Relaxed structures: amorphous Fe71P17Ge12

A learned potential made each cell by melting and quenching, and DFT then relaxed it at 0 K.

A cell of the glass, with its volume free (Fe69Ge12P16), relaxed in r2SCAN:
97
Lattice="10.615 0 0 0 10.615 0 0 0 10.615" pbc="T T T"
Fe 1.985 9.166 0.048
Fe 8.277 3.825 0.085
Fe 9.068 6.381 0.066
Fe 8.353 1.501 0.242
Ge 10.561 0.118 0.266
Fe 6.232 7.009 0.405
P 8.131 8.428 0.515
Fe 4.013 0.05 0.712
Fe 5.815 2.774 0.689
Ge 4.061 8.223 1.19
Fe 10.277 8.388 1.222
Fe 1.91 0.934 1.315
Ge 10.265 4.524 1.27
P 3.1 5.593 1.373
Fe 6.296 9.313 1.401
Fe 1.898 3.674 1.498
Fe 10.183 2.137 1.776
Fe 1.056 6.448 1.823
Ge 7.49 5.697 2.038
Fe 6.029 0.907 2.203
Fe 5.044 4.81 2.285
Ge 8.366 0.607 2.632
Fe 3.771 2.055 2.553
Fe 8.143 3.27 2.58
Fe 1.979 8.897 2.588
Fe 0.147 10.6 2.819
Fe 5.843 7.456 2.931
Fe 8.181 8.235 2.953
P 1.462 2.227 3.13
P 5.878 2.912 3.156
Fe 9.583 6.124 3.194
Fe 3.405 6.99 3.223
Fe 4.361 9.665 3.176
P 10.443 8.403 3.438
Fe 2.846 4.568 3.603
Fe 0.196 4.024 3.675
Fe 2.438 0.392 4.035
Fe 6.582 9.854 3.958
P 4.975 5.803 4.337
Fe 1.176 6.719 4.314
Fe 7.312 1.883 4.529
Fe 7.311 6.168 4.498
Fe 4.869 1.172 4.664
Fe 9.061 10.061 4.67
Fe 0.123 1.545 4.886
P 9.09 3.247 4.904
Ge 2.907 8.781 5.011
Fe 5.072 3.705 5.121
Fe 2.491 2.662 5.154
Fe 9.538 7.521 5.343
Fe 5.039 7.914 5.259
Fe 0.689 9.583 5.302
P 1.424 4.599 5.505
Fe 3.147 6.103 5.737
Fe 7.321 8.305 5.826
Fe 9.883 5.188 5.875
P 7.194 0.054 5.956
Fe 7.458 3.912 6.417
Fe 8.834 1.575 6.507
Fe 4.823 10.108 6.515
Fe 2.505 0.634 6.623
Fe 5.634 5.852 6.58
P 4.114 2.256 6.673
P 8.035 6.19 6.664
Ge 1.06 7.552 6.685
P 0.242 0.531 6.929
Fe 6.229 1.819 6.888
Fe 9.174 9.492 7.145
Fe 0.601 2.827 7.348
Fe 3.493 7.743 7.549
P 5.728 8.179 7.496
Fe 1.307 5.317 7.596
Fe 5.384 3.81 8.027
Fe 9.698 6.913 8.034
P 3.535 5.354 8.069
Fe 1 9.377 8.206
Fe 7.051 10.287 8.212
Fe 2.756 3.141 8.287
P 3.192 9.82 8.479
Fe 4.519 1.1 8.642
Ge 7.787 2.536 8.575
Fe 7.619 5.205 8.624
Fe 9.638 0.866 8.769
Ge 9.96 4.544 8.819
Fe 5.409 6.402 8.906
Fe 7.509 7.863 8.891
Fe 1.781 0.913 9.134
Fe 9.599 9.001 9.505
Fe 4.964 8.974 9.561
Fe 3.202 6.952 9.89
Ge 0.728 7.235 9.854
Fe 1.683 4.836 9.968
Fe 0.35 2.617 10.052
Ge 6.217 0.497 10.331
Fe 4.087 4.592 10.286
P 6.238 4.816 10.357
Ge 3.306 2.354 10.567

A cell of the glass, with its volume free (Fe73Ge12P18), relaxed in r2SCAN:
103
Lattice="10.7974 0 0 0 10.7974 0 0 0 10.7974" pbc="T T T"
Fe 3.297 10.709 0.007
Fe 7.29 8.741 0.192
Fe 4.613 8.363 0.31
P 5.783 10.498 0.278
Fe 9.372 2.198 0.362
Fe 0.505 6.41 0.525
Ge 8.581 6.524 0.531
P 8.815 10.438 0.534
P 3.509 2.2 0.565
Fe 5.154 3.955 0.574
Fe 2.164 8.5 0.761
Fe 1.224 2.289 0.878
Fe 5.996 6.487 0.914
Fe 6.886 1.763 1.045
Fe 7.408 4.4 1.215
Fe 0.27 10.721 1.39
Ge 3.538 5.821 1.496
Fe 9.821 4.384 1.654
Fe 4.781 0.936 2.022
P 0.181 8.373 1.987
Fe 1.43 4.568 2.142
P 3.494 9.84 2.176
Fe 8.725 8.818 2.286
Fe 6.784 10.277 2.304
P 8.345 2.677 2.443
P 6.269 8.166 2.39
Fe 8.878 0.566 2.529
Fe 3.6 3.374 2.509
Fe 1.718 6.955 2.815
Fe 4.067 7.709 2.798
Ge 1.92 1.316 2.92
Fe 9.991 6.496 2.889
Fe 10.514 2.451 3.122
Fe 5.475 5.244 3.058
Fe 6.11 2.989 3.233
Fe 7.567 6.53 3.35
Fe 1.659 9.54 3.377
Fe 8.424 4.339 3.847
P 0.056 4.716 3.907
P 6.169 0.861 3.994
Fe 4.916 9.636 3.985
Fe 3.964 1.464 4.29
Fe 3.126 5.632 4.252
Fe 2.02 3.439 4.538
Ge 10.031 0.404 4.553
Ge 9.27 8.194 4.607
P 4.39 3.75 4.682
Fe 7.736 10.195 4.696
Fe 8.066 1.998 4.863
Ge 5.191 7.088 4.926
Ge 1.469 7.601 5.14
Fe 1.369 1.224 5.276
Fe 6.642 4.989 5.385
Fe 9.267 5.839 5.396
Fe 10.292 3.238 5.482
Ge 3.082 10.284 5.701
Fe 0.653 9.736 5.812
Fe 5.894 2.593 5.952
Fe 1.194 5.332 5.958
Fe 7.392 7.526 5.983
Fe 5.408 0.144 6.081
Fe 3.494 1.928 6.596
Fe 9.243 9.82 6.629
Fe 8.315 3.526 6.826
Fe 3.445 4.403 6.771
Fe 10.309 7.497 6.807
P 6.956 9.532 6.841
Fe 10.086 1.354 6.902
Fe 4.756 8.638 6.896
Ge 1.369 2.975 7.092
Fe 7.579 0.946 7.293
Fe 5.332 6.208 7.321
Ge 2.992 6.648 7.339
Fe 2.153 8.831 7.418
Ge 10.17 5.062 7.525
P 6.352 4.292 7.622
Fe 1.348 0.436 7.734
Fe 7.931 6.121 7.754
P 5.35 1.52 7.944
Fe 3.69 10.718 8.201
P 0.023 9.071 8.328
P 8.972 2.172 8.723
Fe 1.604 4.956 8.701
Fe 8.319 8.828 8.663
Fe 5.902 9.98 8.803
Fe 4.481 3.85 8.884
Fe 2.793 2.144 9.113
Ge 6.072 7.586 9.112
Fe 0.315 2.531 9.203
Fe 9.87 6.869 9.176
Fe 9.934 0.078 9.285
Fe 1.435 7.41 9.271
P 3.178 8.848 9.462
Fe 7.047 3.033 9.62
Fe 6.569 5.297 9.725
Fe 7.581 0.605 9.762
Fe 9.16 4.47 9.769
Fe 3.982 6.202 9.795
P 1.165 0.653 10.126
Fe 5.134 1.537 10.073
P 0.433 4.163 10.693
Fe 2.703 4.233 10.701
Fe 10.233 8.721 10.661

A cell of the glass, with its volume free (Fe69Ge12P16), relaxed in r2SCAN:
97
Lattice="10.6035 0 0 0 10.6035 0 0 0 10.6035" pbc="T T T"
Fe 2.446 4.868 0.155
Fe 5.042 4.998 0.248
Fe 7.876 8.17 0.231
Fe 3.952 10.416 0.173
Fe 3.97 7.638 0.29
Fe 8.954 3.754 0.501
Fe 1.12 0.512 0.622
P 2.995 1.732 0.898
Ge 9.561 1.467 0.968
Fe 10.347 8.14 1.105
Fe 7.192 1.251 1.192
Fe 1.026 3.077 1.205
Fe 7.602 5.748 1.168
P 5.988 7.305 1.191
Fe 5.903 9.565 1.45
Ge 6.576 3.511 1.499
Fe 0.041 5.529 1.525
Fe 1.942 7.12 1.624
Fe 8.719 9.911 1.728
P 3.58 5.622 1.926
Fe 3.887 3.397 2.062
Fe 5.005 1.165 2.348
Ge 3.467 9.163 2.256
Fe 5.708 5.511 2.705
Ge 0.658 9.775 2.663
P 9.909 3.676 2.783
Ge 8.962 7.043 2.829
Fe 2.529 0.792 2.896
Fe 0.055 1.475 3.127
Fe 8.113 2.226 3.351
Fe 6.605 7.899 3.429
Ge 1.872 3.224 3.519
Fe 0.697 7.593 3.548
Ge 7.046 10.513 3.511
Fe 7.986 4.879 3.589
Fe 3.743 7.152 3.608
Fe 5.971 3.381 3.886
Fe 9.131 9.157 4.012
Fe 3.795 4.747 4.116
Fe 4.743 9.919 4.07
Fe 10.591 5.372 4.163
Fe 3.884 2.073 4.494
P 2.017 6.251 4.714
P 2.877 0.021 5.139
Ge 9.374 0.813 5.055
Fe 9.93 3.212 5.14
Fe 1.263 1.58 5.241
Fe 6.002 5.925 5.2
P 4.941 8.016 5.292
Fe 0.658 9.802 5.284
Fe 5.978 1.298 5.379
Fe 8.227 6.911 5.391
Fe 6.978 9.065 5.669
Fe 2.046 4.122 5.776
Fe 2.599 8.31 5.824
Fe 7.42 3.958 5.872
Fe 0.132 7.321 5.896
Ge 4.882 3.719 6.014
P 9.522 5.195 6.159
P 9.238 9.002 6.29
Fe 3.711 6.065 6.382
Fe 4.715 10.075 6.564
Fe 3.341 2.033 6.876
Ge 7.932 1.883 6.976
Fe 2.194 0.013 7.299
Ge 0.842 2.58 7.314
Fe 9.939 0.41 7.433
Fe 5.768 7.504 7.356
Fe 7.777 5.795 7.58
P 1.885 6.708 7.588
Fe 5.594 4.966 7.865
Fe 0.542 8.836 7.873
Fe 6.723 10.53 7.904
Fe 5.566 2.261 7.982
Fe 10.338 6.205 7.999
Fe 9.249 3.76 8.129
Fe 7.992 8.226 8.121
Fe 3.204 8.514 8.345
Fe 1.959 4.448 8.377
P 4.281 0.331 8.588
Fe 3.837 6.222 8.934
P 0.896 0.276 9.069
P 4.065 3.819 9.12
Fe 2.61 1.906 9.274
Fe 5.456 8.903 9.332
Fe 8.038 1.733 9.426
Fe 7.107 4.056 9.53
P 9.832 7.977 9.533
Fe 0.014 2.312 9.579
Fe 6.441 6.588 9.562
Fe 9.402 10.226 9.829
P 0.222 4.617 9.925
Fe 8.948 5.95 9.883
Fe 1.226 6.789 9.87
P 7.136 10.246 10.198
Fe 5.157 2.067 10.442
Ge 1.926 8.985 10.511

A cell of the glass, with its volume free (Fe73Ge12P18), relaxed in r2SCAN:
103
Lattice="10.7956 0 0 0 10.7956 0 0 0 10.7956" pbc="T T T"
Ge 7.723 6.013 0.031
Fe 2.145 2.528 0.075
Fe 10.202 5.971 0.076
Fe 10.55 3.409 0.218
Fe 4.514 3.856 0.169
Fe 0.051 0.938 0.251
P 4.87 6.106 0.343
Fe 1.068 9.123 0.337
Fe 8.925 8.231 0.635
Fe 1.956 4.984 0.736
Fe 3.031 7.322 0.658
Ge 6.446 2.183 1.088
Fe 3.525 9.579 1.122
Fe 8.393 4.007 1.187
P 1.851 0.466 1.323
Fe 5.748 10.479 1.323
Fe 3.848 1.435 1.542
Fe 8.269 10.745 1.586
Fe 6.2 4.592 1.844
P 7.114 8.701 1.938
Ge 9.507 1.991 2.054
P 3.134 3.459 2.134
Ge 10.657 4.812 2.203
Fe 4.985 7.72 2.208
Ge 0.085 7.827 2.216
Fe 1.109 2.529 2.318
Fe 10.585 10.313 2.288
Fe 3.92 5.499 2.45
Fe 8.645 6.402 2.377
Fe 2.395 7.473 2.983
Fe 2.084 9.947 3.086
P 5.15 0.869 3.202
Fe 8.929 8.753 3.385
Fe 7.276 2.075 3.504
Fe 5.012 3.136 3.522
Fe 1.929 4.798 3.695
P 5.75 5.748 3.737
Fe 6.987 10.355 3.693
Fe 4.43 9.601 3.796
Fe 7.805 4.516 3.905
Fe 9.193 0.402 4.131
Fe 10.573 6.323 4.067
Fe 6.624 7.875 4.059
Fe 10.493 3.358 4.249
Ge 0.815 0.881 4.266
Fe 0.167 9.036 4.713
Fe 4.408 7.303 4.832
P 2.585 8.816 4.934
Ge 8.437 6.813 5.056
Fe 1.889 2.825 5.223
Fe 4.123 4.769 5.166
P 8.733 2.517 5.325
Fe 5.29 0.764 5.393
Fe 2.101 6.688 5.46
Fe 2.87 0.404 5.554
P 6.082 9.459 5.564
P 0.655 5.011 5.751
P 4.03 2.592 5.948
Fe 6.419 3.056 5.89
Fe 6.374 5.527 5.9
Fe 8.351 9.156 5.878
Fe 7.604 0.662 6.075
Fe 9.071 4.67 6.11
Fe 10.417 7.13 6.436
Fe 10.426 0.804 6.466
Fe 4.087 9.255 6.693
Fe 0.074 3.224 6.924
Fe 1.536 8.893 6.891
Fe 6.207 7.7 6.972
Fe 2.531 4.413 7.054
P 10.209 9.324 7.069
Ge 4.12 6.432 7.186
Fe 8.583 2.502 7.586
Fe 8.277 6.475 7.554
Fe 4.411 0.965 7.744
Fe 2.171 2.017 7.713
P 7.226 4.398 7.701
Fe 1.612 6.611 7.841
Fe 6.265 10.024 7.755
P 2.493 10.559 7.84
Fe 4.937 3.636 7.92
Fe 8.751 10.749 8.238
P 10.269 5.941 8.441
Ge 6.693 1.498 8.471
Fe 0.44 10.438 8.803
Ge 10.663 2.037 8.944
Fe 6.062 6.067 8.906
Ge 7.72 8.317 8.901
Fe 1.011 4.355 9.1
Fe 10.381 8.115 9.109
P 3.137 3.55 9.231
Fe 9.071 4.234 9.213
Fe 2.531 8.618 9.245
Fe 3.399 5.766 9.401
Ge 4.744 9.835 9.711
Fe 6.794 3.693 9.936
Fe 2.601 0.307 9.986
Fe 4.767 1.572 10.089
P 1.376 6.773 10.107
Fe 7.196 10.367 10.171
Fe 8.514 1.811 10.326
P 9.556 10.12 10.4
Fe 6.113 7.985 10.755
